Relaxed structures from a DFT study of the coincidence interface of Cu(111) with two sheets of 2H-MoS2

They can include metastable forms and reference structures, such as a clean host or a free molecule. Learned potentials proposed many of the starting structures, and made any amorphous part.

A slab (Cu74Mo24S48), relaxed in r2SCAN+rVV10 with the first 12 atoms held:
146
Lattice="-10.0695 4.3602 0 1.2587 -10.9005 0 0 0 29.9667" pbc="T T F"
S -2.085 -9.449 23.99
S -7.12 -7.269 23.99
S -3.973 -6.905 23.99
S -0.827 -6.542 23.99
S -9.008 -4.725 23.99
S -5.861 -4.362 23.99
S -2.715 -3.999 23.99
S -7.749 -1.818 23.99
S -4.603 -1.455 23.99
S -1.456 -1.092 23.99
S -9.637 0.725 23.99
S -6.491 1.088 23.99
Cu -3.551 -8.356 6.307
Cu -1.041 -8.357 6.307
Cu -7.325 -6.189 6.281
Cu -4.803 -6.188 6.289
Cu -2.294 -6.183 6.307
Cu 0.209 -6.182 6.289
Cu -8.594 -4.005 6.279
Cu -6.066 -4.009 6.254
Cu -3.546 -4.001 6.279
Cu -1.04 -4 6.291
Cu -7.342 -1.818 6.254
Cu -4.806 -1.808 6.254
Cu -2.288 -1.809 6.281
Cu -8.6 0.363 6.281
Cu -6.073 0.37 6.279
Cu -3.551 0.375 6.289
Cu -1.036 0.366 6.291
Cu -9.847 2.542 6.284
Cu -7.327 2.539 6.291
Cu -6.071 -2.545 8.245
Cu 0.211 -9.082 8.341
Cu -6.056 -6.899 8.329
Cu -7.325 -4.733 8.295
Cu -4.802 -4.732 8.305
Cu -2.292 -4.737 8.341
Cu 0.22 -4.741 8.329
Cu -8.6 -2.551 8.305
Cu -1.039 -2.551 8.319
Cu -3.549 -2.537 8.295
Cu -7.339 -0.365 8.295
Cu -4.811 -0.352 8.305
Cu -2.308 -0.355 8.329
Cu -8.583 1.816 8.319
Cu -6.063 1.823 8.341
Cu -9.851 4 8.319
Cu -2.303 -9.077 8.364
Cu -3.543 -6.903 8.364
Cu -1.04 -6.916 8.364
Cu -7.306 -3.256 10.294
Cu -4.838 -3.259 10.294
Cu 0.224 -3.292 10.339
Cu -6.07 -1.12 10.294
Cu -1.054 -1.083 10.339
Cu -8.572 3.28 10.339
Cu -1.041 -9.809 10.403
Cu -4.808 -7.63 10.403
Cu -2.295 -7.632 10.447
Cu 0.252 -7.621 10.416
Cu -1.037 -5.457 10.403
Cu -8.574 -5.416 10.359
Cu -6.068 -5.403 10.385
Cu -3.578 -5.432 10.416
Cu -2.334 -3.277 10.359
Cu -8.547 -1.119 10.385
Cu -3.598 -1.114 10.385
Cu -7.306 1.057 10.359
Cu -4.818 1.057 10.416
Cu -7.317 -6.183 12.348
Cu -6.071 -2.545 12.285
Cu -2.298 -1.805 12.348
Cu -8.598 0.353 12.348
Cu -9.847 2.542 12.308
Cu -3.57 -8.452 12.45
Cu -0.948 -8.326 12.45
Cu -4.883 -6.201 12.418
Cu -2.368 -6.118 12.45
Cu 0.238 -6.106 12.418
Cu -8.34 -3.857 12.382
Cu -3.801 -3.854 12.382
Cu -1.108 -3.937 12.384
Cu -6.073 0.076 12.382
Cu -3.499 0.312 12.418
Cu -0.948 0.393 12.384
Cu -7.348 2.449 12.384
S 1.241 -10.885 14.594
S -5.62 -6.173 14.612
S 0.631 -5.482 14.612
S -7.571 -3.637 14.565
S -4.376 -3.298 14.565
S -1.246 -2.943 14.594
S -6.267 -0.7 14.565
S -3.155 -0.341 14.612
S -8.139 1.833 14.594
S -3.743 -8.693 14.688
S -0.652 -8.356 14.688
S -2.49 -5.848 14.688
Mo -7.125 -7.259 16.187
Mo -9.017 -4.725 16.207
Mo -5.868 -4.356 16.163
Mo -2.71 -4.006 16.207
Mo -7.741 -1.816 16.163
Mo -4.605 -1.464 16.163
Mo -1.462 -1.101 16.187
Mo -9.627 0.724 16.187
Mo -6.486 1.096 16.207
Mo -3.973 -6.899 16.254
Mo -0.821 -6.546 16.254
Mo -3.35 1.449 16.254
S -7.533 -3.623 17.728
S -4.406 -3.272 17.728
S -1.233 -2.91 17.745
S -6.274 -0.74 17.728
S -8.174 1.827 17.745
S -10.065 4.348 17.745
S -0.603 -8.369 17.803
S -5.682 -6.153 17.754
S -2.502 -5.798 17.803
S -9.391 -1.078 17.754
S -3.141 -0.404 17.754
S -5.038 2.172 17.803
S -2.085 -9.45 20.875
S -7.12 -7.269 20.875
S -3.974 -6.905 20.875
S -0.826 -6.542 20.875
S -9.007 -4.725 20.875
S -5.861 -4.361 20.875
S -2.715 -3.998 20.875
S -7.749 -1.819 20.875
S -4.603 -1.455 20.875
S -1.456 -1.092 20.875
S -9.637 0.725 20.875
S -6.491 1.088 20.875
Mo -3.764 -8.722 22.432
Mo -0.617 -8.359 22.432
Mo -8.798 -6.542 22.433
Mo -5.652 -6.178 22.433
Mo -2.505 -5.815 22.432
Mo -7.539 -3.635 22.433
Mo -4.393 -3.272 22.433
Mo -1.246 -2.908 22.433
Mo -9.427 -1.092 22.433
Mo -6.281 -0.729 22.433
Mo -3.134 -0.365 22.433
Mo -8.169 1.815 22.433

A slab (Cu75Mo24S48), relaxed in r2SCAN+rVV10 with the first 12 atoms held:
147
Lattice="-10.0695 4.3602 0 1.2587 -10.9005 0 0 0 29.9667" pbc="T T F"
S -2.096 -9.438 23.99
S -7.13 -7.258 23.99
S -3.984 -6.894 23.99
S -0.837 -6.531 23.99
S -9.018 -4.714 23.99
S -5.872 -4.351 23.99
S -2.725 -3.987 23.99
S -7.76 -1.807 23.99
S -4.613 -1.444 23.99
S -1.466 -1.081 23.99
S -9.648 0.736 23.99
S -6.501 1.099 23.99
Cu -4.171 -8.01 6.246
Cu 0.861 -8.036 6.242
Cu -0.409 -5.843 6.232
Cu -6.692 -3.681 6.243
Cu -1.683 -3.661 6.243
Cu -7.954 -1.491 6.207
Cu -5.44 -1.485 6.233
Cu -0.419 -1.485 6.243
Cu -9.226 0.697 6.208
Cu -6.694 0.704 6.209
Cu -4.176 0.71 6.244
Cu -7.955 2.878 6.235
Cu -1.655 -8.015 6.257
Cu -7.954 -5.858 6.257
Cu -5.435 -5.847 6.27
Cu -2.924 -5.838 6.269
Cu -4.188 -3.667 6.269
Cu -2.936 -1.48 6.257
Cu -1.664 0.696 6.263
Cu -9.215 -2.212 8.248
Cu -7.958 -0.03 8.214
Cu -2.912 -8.733 8.289
Cu -0.398 -8.747 8.295
Cu -6.684 -6.58 8.304
Cu -4.171 -6.563 8.328
Cu -1.664 -6.553 8.301
Cu -7.948 -4.409 8.287
Cu -5.44 -4.404 8.326
Cu -2.936 -4.384 8.325
Cu -0.423 -4.381 8.255
Cu -6.7 -2.229 8.256
Cu -4.198 -2.218 8.3
Cu -1.686 -2.21 8.286
Cu -5.44 -0.026 8.251
Cu -2.93 -0.025 8.295
Cu -0.405 -0.039 8.296
Cu -9.218 2.149 8.251
Cu -6.682 2.159 8.26
Cu -6.71 -0.771 10.245
Cu -9.225 -0.74 10.243
Cu -7.937 1.421 10.249
Cu -0.401 -7.281 10.317
Cu -7.972 -2.957 10.293
Cu -0.416 -2.916 10.293
Cu -4.197 -0.759 10.318
Cu -1.676 -0.733 10.35
Cu -5.415 1.422 10.3
Cu -9.205 3.591 10.321
Cu -1.637 -9.477 10.352
Cu 0.839 -9.499 10.351
Cu -5.414 -7.312 10.368
Cu -2.898 -7.29 10.381
Cu -6.709 -5.143 10.381
Cu -4.184 -5.116 10.413
Cu -1.666 -5.086 10.362
Cu -5.468 -2.953 10.361
Cu -2.943 -2.917 10.376
Cu 0.83 -8.037 12.313
Cu -0.358 -5.786 12.346
Cu -7.988 -1.473 12.251
Cu -5.511 -1.468 12.343
Cu -0.41 -1.462 12.312
Cu -9.193 0.715 12.252
Cu -6.69 0.663 12.26
Cu -4.151 0.686 12.318
Cu -4.119 -8.081 12.4
Cu -1.589 -8.035 12.373
Cu -8.016 -5.901 12.374
Cu -5.451 -5.896 12.438
Cu -2.875 -5.817 12.437
Cu -6.784 -3.686 12.396
Cu -4.229 -3.627 12.435
Cu -1.647 -3.579 12.394
Cu -2.946 -1.41 12.369
Cu -7.936 2.805 12.354
S -3.796 -8.676 14.642
S -0.65 -8.337 14.57
S -8.77 -6.526 14.571
S 0.612 -5.461 14.602
S -7.495 -3.634 14.637
S -1.274 -2.95 14.634
S -6.267 -0.739 14.601
S -3.146 -0.394 14.564
S -8.17 1.846 14.606
S -5.633 -6.145 14.695
S -2.551 -5.812 14.693
S -4.381 -3.309 14.69
Mo -7.129 -7.253 16.21
Mo -0.841 -6.549 16.207
Mo -9.017 -4.717 16.178
Mo -7.753 -1.815 16.191
Mo -4.596 -1.455 16.203
Mo -1.455 -1.088 16.175
Mo -9.643 0.726 16.192
Mo -6.498 1.092 16.195
Mo -3.353 1.448 16.179
Mo -3.986 -6.901 16.271
Mo -5.862 -4.354 16.268
Mo -2.717 -4.003 16.266
S 1.25 -10.886 17.738
S -0.628 -8.375 17.738
S -9.431 -1.089 17.749
S -6.286 -0.726 17.748
S -3.121 -0.359 17.735
S -5.68 -6.183 17.815
S -2.491 -5.827 17.813
S -7.579 -3.621 17.768
S -4.393 -3.244 17.81
S -1.226 -2.881 17.766
S -8.176 1.816 17.751
S -5.02 2.145 17.771
S -2.095 -9.438 20.875
S -7.131 -7.258 20.875
S -3.984 -6.895 20.875
S -0.836 -6.532 20.875
S -9.019 -4.715 20.875
S -5.872 -4.351 20.875
S -2.724 -3.987 20.875
S -7.759 -1.807 20.875
S -4.613 -1.443 20.875
S -1.466 -1.08 20.875
S -9.647 0.736 20.875
S -6.501 1.099 20.875
Mo -3.774 -8.711 22.433
Mo -0.627 -8.348 22.433
Mo -8.809 -6.531 22.433
Mo -5.662 -6.168 22.433
Mo -2.515 -5.804 22.433
Mo -7.55 -3.624 22.433
Mo -4.403 -3.261 22.433
Mo -1.256 -2.897 22.433
Mo -9.438 -1.081 22.433
Mo -6.291 -0.717 22.433
Mo -3.144 -0.354 22.433
Mo -8.179 1.826 22.433

A slab (Cu76Mo24S48), relaxed in r2SCAN+rVV10 with the first 12 atoms held:
148
Lattice="-10.0695 4.3602 0 1.2587 -10.9005 0 0 0 29.9667" pbc="T T F"
S -2.003 -9.455 23.99
S -7.037 -7.275 23.99
S -3.891 -6.911 23.99
S -0.744 -6.548 23.99
S -8.925 -4.731 23.99
S -5.779 -4.368 23.99
S -2.632 -4.005 23.99
S -7.667 -1.824 23.99
S -4.52 -1.461 23.99
S -1.373 -1.098 23.99
S -9.555 0.719 23.99
S -6.408 1.082 23.99
Cu -1.686 -9.442 6.153
Cu 0.843 -9.429 6.155
Cu -5.465 -7.259 6.187
Cu -2.951 -7.263 6.171
Cu -0.423 -7.253 6.173
Cu -6.71 -5.066 6.173
Cu -4.196 -5.08 6.179
Cu -1.675 -5.087 6.188
Cu -7.967 -2.882 6.184
Cu -5.447 -2.891 6.185
Cu -2.925 -2.91 6.174
Cu -0.408 -2.909 6.192
Cu -9.226 -0.717 6.215
Cu -6.714 -0.715 6.213
Cu -4.195 -0.725 6.174
Cu -1.669 -0.727 6.157
Cu -7.974 1.458 6.217
Cu -5.469 1.456 6.185
Cu -9.224 3.641 6.18
Cu -0.417 -10.166 8.166
Cu -4.215 -7.995 8.218
Cu -1.687 -7.988 8.188
Cu 0.843 -7.969 8.199
Cu -7.97 -5.797 8.196
Cu -5.464 -5.803 8.215
Cu -2.937 -5.816 8.214
Cu -0.409 -5.806 8.245
Cu -6.71 -3.604 8.216
Cu -4.186 -3.623 8.213
Cu -1.66 -3.638 8.225
Cu -2.926 -1.453 8.193
Cu -0.407 -1.456 8.211
Cu -5.455 -1.435 8.24
Cu -4.208 0.73 8.199
Cu -7.969 -1.434 8.271
Cu -9.223 0.73 8.28
Cu -6.722 0.733 8.274
Cu -7.979 2.907 8.25
Cu -2.947 -8.711 10.228
Cu -0.412 -8.712 10.192
Cu -4.21 -6.541 10.243
Cu -2.92 -4.364 10.246
Cu -7.967 -4.341 10.229
Cu -5.453 -4.337 10.238
Cu -1.672 -2.184 10.245
Cu -2.937 0.014 10.196
Cu -0.426 0 10.208
Cu -6.736 -6.54 10.262
Cu -1.66 -6.548 10.254
Cu -0.408 -4.37 10.332
Cu -9.212 -2.18 10.317
Cu -6.702 -2.154 10.315
Cu -4.187 -2.153 10.25
Cu -5.452 0.03 10.313
Cu -9.246 2.179 10.333
Cu -6.729 2.191 10.329
Cu -7.968 0.01 10.374
Cu 0.838 -9.459 12.201
Cu -1.658 -9.424 12.196
Cu -2.934 -7.251 12.241
Cu -6.71 -5.075 12.24
Cu -4.198 -5.079 12.228
Cu -1.71 -0.711 12.219
Cu -0.399 -7.329 12.306
Cu -5.483 -7.199 12.327
Cu -1.704 -5.14 12.326
Cu -5.394 -2.898 12.303
Cu -2.949 -2.911 12.251
Cu -4.144 -0.675 12.297
Cu -9.3 3.669 12.328
Cu -7.915 -2.947 12.351
Cu -0.487 -2.922 12.371
Cu -9.227 -0.773 12.406
Cu -6.652 -0.7 12.399
Cu -8.001 1.498 12.409
Cu -5.425 1.534 12.357
S -0.544 -8.343 14.592
S -8.698 -6.583 14.602
S -5.578 -6.23 14.594
S -2.408 -5.811 14.597
S -7.487 -3.617 14.615
S -4.34 -3.277 14.584
S -1.131 -2.928 14.635
S -3.083 -0.394 14.589
S -4.979 2.13 14.621
S -9.342 -1.075 14.679
S -6.25 -0.74 14.67
S -8.088 1.767 14.683
Mo -2.015 -9.466 16.175
Mo -7.038 -7.292 16.216
Mo -3.894 -6.922 16.187
Mo -0.754 -6.547 16.21
Mo -8.936 -4.742 16.178
Mo -5.793 -4.384 16.181
Mo -2.645 -4.007 16.191
Mo -7.684 -1.834 16.247
Mo -4.541 -1.476 16.201
Mo -1.383 -1.109 16.186
Mo -9.562 0.712 16.26
Mo -6.42 1.066 16.251
S -0.545 -8.384 17.738
S -8.732 -6.554 17.745
S -5.563 -6.19 17.747
S -2.441 -5.82 17.748
S -4.331 -3.298 17.742
S -3.062 -0.377 17.737
S -3.665 -8.726 17.759
S -7.467 -3.682 17.756
S -1.201 -2.909 17.769
S -9.37 -1.118 17.804
S -6.196 -0.759 17.796
S -8.091 1.814 17.808
S -2.003 -9.455 20.874
S -7.038 -7.274 20.874
S -3.891 -6.912 20.874
S -0.745 -6.549 20.875
S -8.926 -4.732 20.874
S -5.779 -4.368 20.874
S -2.633 -4.005 20.874
S -7.667 -1.825 20.875
S -4.519 -1.462 20.874
S -1.374 -1.098 20.874
S -9.555 0.719 20.875
S -6.408 1.082 20.874
Mo -3.681 -8.728 22.433
Mo -0.534 -8.365 22.433
Mo -8.716 -6.548 22.433
Mo -5.569 -6.185 22.433
Mo -2.422 -5.822 22.433
Mo -7.457 -3.642 22.433
Mo -4.31 -3.278 22.433
Mo -1.164 -2.915 22.433
Mo -9.345 -1.098 22.432
Mo -6.198 -0.735 22.432
Mo -3.052 -0.371 22.433
Mo -8.086 1.809 22.432

A slab (Cu76Mo24S48), relaxed in r2SCAN+rVV10 with the first 12 atoms held:
148
Lattice="-10.0695 4.3602 0 1.2587 -10.9005 0 0 0 29.9667" pbc="T T F"
S -2.003 -9.455 23.99
S -7.037 -7.275 23.99
S -3.891 -6.911 23.99
S -0.744 -6.548 23.99
S -8.925 -4.731 23.99
S -5.779 -4.368 23.99
S -2.632 -4.005 23.99
S -7.667 -1.824 23.99
S -4.52 -1.461 23.99
S -1.373 -1.098 23.99
S -9.555 0.719 23.99
S -6.408 1.082 23.99
Cu -0.074 -9.809 6.18
Cu -3.848 -7.624 6.171
Cu -1.326 -7.62 6.183
Cu -7.628 -5.461 6.18
Cu -5.105 -5.458 6.197
Cu -0.072 -5.453 6.199
Cu -2.588 -5.449 6.214
Cu -8.876 -3.276 6.181
Cu -6.354 -3.288 6.182
Cu -3.842 -3.282 6.211
Cu -1.338 -3.278 6.214
Cu -7.618 -1.105 6.167
Cu -5.096 -1.103 6.17
Cu -2.591 -1.097 6.196
Cu -0.088 -1.099 6.183
Cu -8.895 1.078 6.173
Cu -6.366 1.084 6.151
Cu -3.843 1.095 6.165
Cu -7.637 3.263 6.167
Cu 1.174 -10.548 8.214
Cu -2.587 -8.342 8.202
Cu -0.071 -8.348 8.214
Cu -6.365 -6.19 8.219
Cu -3.841 -6.174 8.249
Cu -7.613 -4.009 8.214
Cu -8.878 -1.817 8.221
Cu -6.35 -1.835 8.2
Cu -3.843 -1.833 8.245
Cu -7.628 0.352 8.182
Cu -5.101 0.359 8.179
Cu -2.595 0.361 8.217
Cu -8.902 2.53 8.204
Cu -6.37 2.543 8.181
Cu -1.332 -6.166 8.256
Cu -5.092 -4.01 8.252
Cu -2.589 -4.003 8.289
Cu -0.083 -4.001 8.251
Cu -1.344 -1.831 8.254
Cu -1.336 -9.078 10.236
Cu -7.632 -6.919 10.237
Cu -8.883 -4.727 10.233
Cu -7.613 -2.547 10.237
Cu -6.364 -0.372 10.195
Cu -7.63 1.812 10.199
Cu -5.103 1.815 10.195
Cu -5.086 -6.921 10.259
Cu -2.575 -6.906 10.309
Cu -0.067 -6.884 10.28
Cu -6.347 -4.745 10.273
Cu -5.11 -2.563 10.301
Cu -0.083 -2.54 10.31
Cu -3.868 -0.381 10.254
Cu -1.355 -0.377 10.275
Cu -8.884 -0.345 10.264
Cu -3.838 -4.741 10.356
Cu -1.326 -4.716 10.36
Cu -2.605 -2.553 10.356
Cu -0.08 -9.798 12.244
Cu -7.636 -5.471 12.243
Cu -8.858 -3.276 12.25
Cu -7.614 -1.072 12.233
Cu -6.363 1.086 12.175
Cu -3.867 1.077 12.226
Cu -7.611 3.252 12.23
Cu -3.818 -7.704 12.309
Cu -1.275 -7.663 12.323
Cu -6.413 -3.309 12.311
Cu -5.178 -1.09 12.299
Cu -0.081 -1.035 12.32
Cu -8.841 1.147 12.314
Cu -5.119 -5.53 12.36
Cu -2.554 -5.494 12.407
Cu -0.003 -5.426 12.367
Cu -3.903 -3.293 12.403
Cu -1.324 -3.224 12.407
Cu -2.653 -1.052 12.36
S -3.676 -8.693 14.592
S -0.553 -8.345 14.59
S -8.713 -6.576 14.588
S -5.54 -6.146 14.623
S -7.431 -3.628 14.584
S -9.386 -1.095 14.631
S -6.17 -0.748 14.589
S -3.024 -0.408 14.623
S -8.11 1.793 14.594
S -2.429 -5.787 14.679
S -4.268 -3.281 14.674
S -1.177 -2.942 14.679
Mo -1.997 -9.457 16.18
Mo -7.03 -7.271 16.181
Mo -3.888 -6.902 16.218
Mo -0.749 -6.551 16.225
Mo -8.921 -4.731 16.171
Mo -5.774 -4.356 16.218
Mo -7.666 -1.823 16.181
Mo -4.508 -1.461 16.215
Mo -1.36 -1.103 16.221
Mo -9.555 0.715 16.222
Mo -6.404 1.084 16.164
Mo -2.627 -4.003 16.273
S -3.679 -8.743 17.738
S -0.525 -8.388 17.743
S -8.694 -6.531 17.742
S -7.474 -3.634 17.74
S -6.206 -0.722 17.737
S -8.064 1.817 17.74
S -5.578 -6.183 17.761
S -2.421 -5.841 17.803
S -4.326 -3.263 17.799
S -1.14 -2.903 17.803
S -9.331 -1.108 17.766
S -3.043 -0.358 17.761
S -2.003 -9.454 20.875
S -7.037 -7.275 20.875
S -3.891 -6.912 20.875
S -0.743 -6.549 20.875
S -8.925 -4.731 20.875
S -5.779 -4.368 20.875
S -2.632 -4.004 20.875
S -7.666 -1.825 20.875
S -4.52 -1.46 20.875
S -1.373 -1.097 20.875
S -9.554 0.719 20.875
S -6.408 1.082 20.874
Mo -3.681 -8.728 22.433
Mo -0.534 -8.365 22.433
Mo -8.715 -6.548 22.433
Mo -5.569 -6.185 22.433
Mo -2.422 -5.822 22.432
Mo -7.457 -3.641 22.433
Mo -4.31 -3.278 22.432
Mo -1.163 -2.914 22.432
Mo -9.345 -1.098 22.433
Mo -6.198 -0.734 22.433
Mo -3.051 -0.371 22.433
Mo -8.086 1.809 22.433

A slab (Cu77Mo24S48), relaxed in r2SCAN+rVV10 with the first 12 atoms held:
149
Lattice="-10.0695 4.3602 0 1.2587 -10.9005 0 0 0 29.9667" pbc="T T F"
S -0.416 -10.174 23.99
S -5.45 -7.994 23.99
S -2.304 -7.63 23.99
S -7.338 -5.45 23.99
S -4.192 -5.087 23.99
S -1.045 -4.724 23.99
S -9.226 -2.907 23.99
S -6.08 -2.543 23.99
S -2.933 -2.18 23.99
S -7.968 0 23.99
S -4.821 0.363 23.99
S -9.856 2.543 23.99
Cu 0.225 -3.285 5.944
Cu -1.064 -1.092 5.944
Cu -8.59 3.287 5.944
Cu -1.077 -9.819 5.987
Cu 0.222 -7.664 6.031
Cu -4.812 -7.598 5.987
Cu -2.304 -7.63 6.027
Cu -1.022 -5.474 5.987
Cu -8.6 -5.447 6
Cu -6.065 -5.418 6.026
Cu -3.538 -5.427 6.031
Cu -2.305 -3.275 6
Cu -8.576 -1.119 6.026
Cu -3.598 -1.093 6.026
Cu -7.334 1.091 6
Cu -4.854 1.1 6.031
Cu -7.33 -3.275 6.129
Cu -4.821 -3.26 6.129
Cu -6.088 -1.095 6.129
Cu -9.856 2.543 7.935
Cu -7.322 -6.153 8.004
Cu 0.241 -6.233 8.04
Cu -4.786 -6.125 8.04
Cu -1.025 -4.021 7.984
Cu -2.333 -1.815 8.004
Cu -8.584 0.337 8.004
Cu -3.625 0.368 8.04
Cu -1.076 0.359 7.984
Cu -7.327 2.573 7.984
Cu -1.056 -8.389 8.059
Cu -3.585 -8.331 8.059
Cu -2.27 -6.17 8.059
Cu -8.589 -4.026 8.136
Cu -3.541 -3.976 8.136
Cu -6.109 0.372 8.136
Cu -6.07 -3.989 8.199
Cu -7.337 -1.829 8.199
Cu -4.833 -1.812 8.199
Cu -1.058 -2.558 9.937
Cu -8.579 1.813 9.937
Cu -9.862 4.015 9.937
Cu -6.023 -6.843 9.998
Cu 0.238 -4.803 9.998
Cu -2.385 -0.344 9.998
Cu -2.363 -9.083 10.086
Cu 0.209 -9.132 10.126
Cu -1.016 -6.956 10.086
Cu -3.532 -6.852 10.086
Cu -2.26 -4.703 10.126
Cu -6.119 1.844 10.126
Cu -7.323 -4.754 10.239
Cu -4.78 -4.688 10.237
Cu -8.587 -2.597 10.237
Cu -3.544 -2.515 10.239
Cu -7.372 -0.362 10.239
Cu -4.873 -0.345 10.237
Cu -6.08 -2.543 10.324
Cu 0.229 -3.345 11.84
Cu -1.118 -1.066 11.84
Cu -8.54 3.321 11.84
Cu -1.117 -9.818 12.076
Cu -4.792 -7.565 12.076
Cu -2.304 -7.63 12.082
Cu -1.003 -5.509 12.076
Cu 0.166 -7.737 12.229
Cu -8.628 -5.552 12.213
Cu -3.447 -5.438 12.229
Cu -2.2 -3.246 12.213
Cu -7.411 1.168 12.213
Cu -4.889 1.184 12.229
Cu -6.007 -5.472 12.271
Cu -8.652 -1.142 12.271
Cu -3.58 -1.017 12.271
Cu -7.357 -3.345 12.354
Cu -4.747 -3.25 12.354
Cu -6.135 -1.036 12.354
Cu -9.856 2.543 13.593
S -0.605 -8.329 14.584
S -8.808 -6.394 14.604
S -5.678 -6.139 14.606
S -2.548 -5.81 14.584
S -1.381 -2.981 14.604
S -9.395 -1.093 14.606
S -3.166 -0.398 14.606
S -8.051 1.744 14.604
S -5.017 2.148 14.584
S -7.522 -3.597 14.656
S -4.446 -3.266 14.656
S -6.271 -0.768 14.656
Mo -0.434 -10.161 16.183
Mo -5.43 -7.985 16.183
Mo -2.304 -7.63 16.164
Mo -7.33 -5.427 16.224
Mo -4.202 -5.087 16.206
Mo -1.047 -4.746 16.183
Mo -9.221 -2.898 16.206
Mo -2.958 -2.185 16.224
Mo -7.951 -0.019 16.224
Mo -4.816 0.355 16.206
Mo -9.856 2.543 16.196
Mo -6.08 -2.543 16.262
S -3.761 -8.71 17.741
S -0.64 -8.352 17.741
S -2.51 -5.829 17.741
S -1.241 -2.917 17.739
S -0.012 -0.007 17.739
S -8.175 1.834 17.739
S -5.658 -6.187 17.764
S 0.624 -5.448 17.764
S -7.568 -3.631 17.798
S -4.394 -3.288 17.798
S -6.278 -0.711 17.798
S -3.136 -0.356 17.764
S -0.416 -10.173 20.874
S -5.45 -7.994 20.874
S -2.304 -7.63 20.874
S -7.338 -5.451 20.874
S -4.191 -5.088 20.875
S -1.045 -4.724 20.874
S -9.227 -2.907 20.875
S -6.08 -2.543 20.875
S -2.933 -2.18 20.874
S -7.968 0 20.874
S -4.821 0.364 20.875
S -9.856 2.543 20.874
Mo -3.772 -8.72 22.433
Mo -0.626 -8.357 22.433
Mo -8.807 -6.54 22.433
Mo -5.66 -6.177 22.433
Mo -2.513 -5.814 22.433
Mo -7.548 -3.634 22.432
Mo -4.401 -3.27 22.432
Mo -1.255 -2.907 22.433
Mo -9.436 -1.09 22.433
Mo -6.29 -0.727 22.432
Mo -3.143 -0.363 22.433
Mo -8.178 1.817 22.433
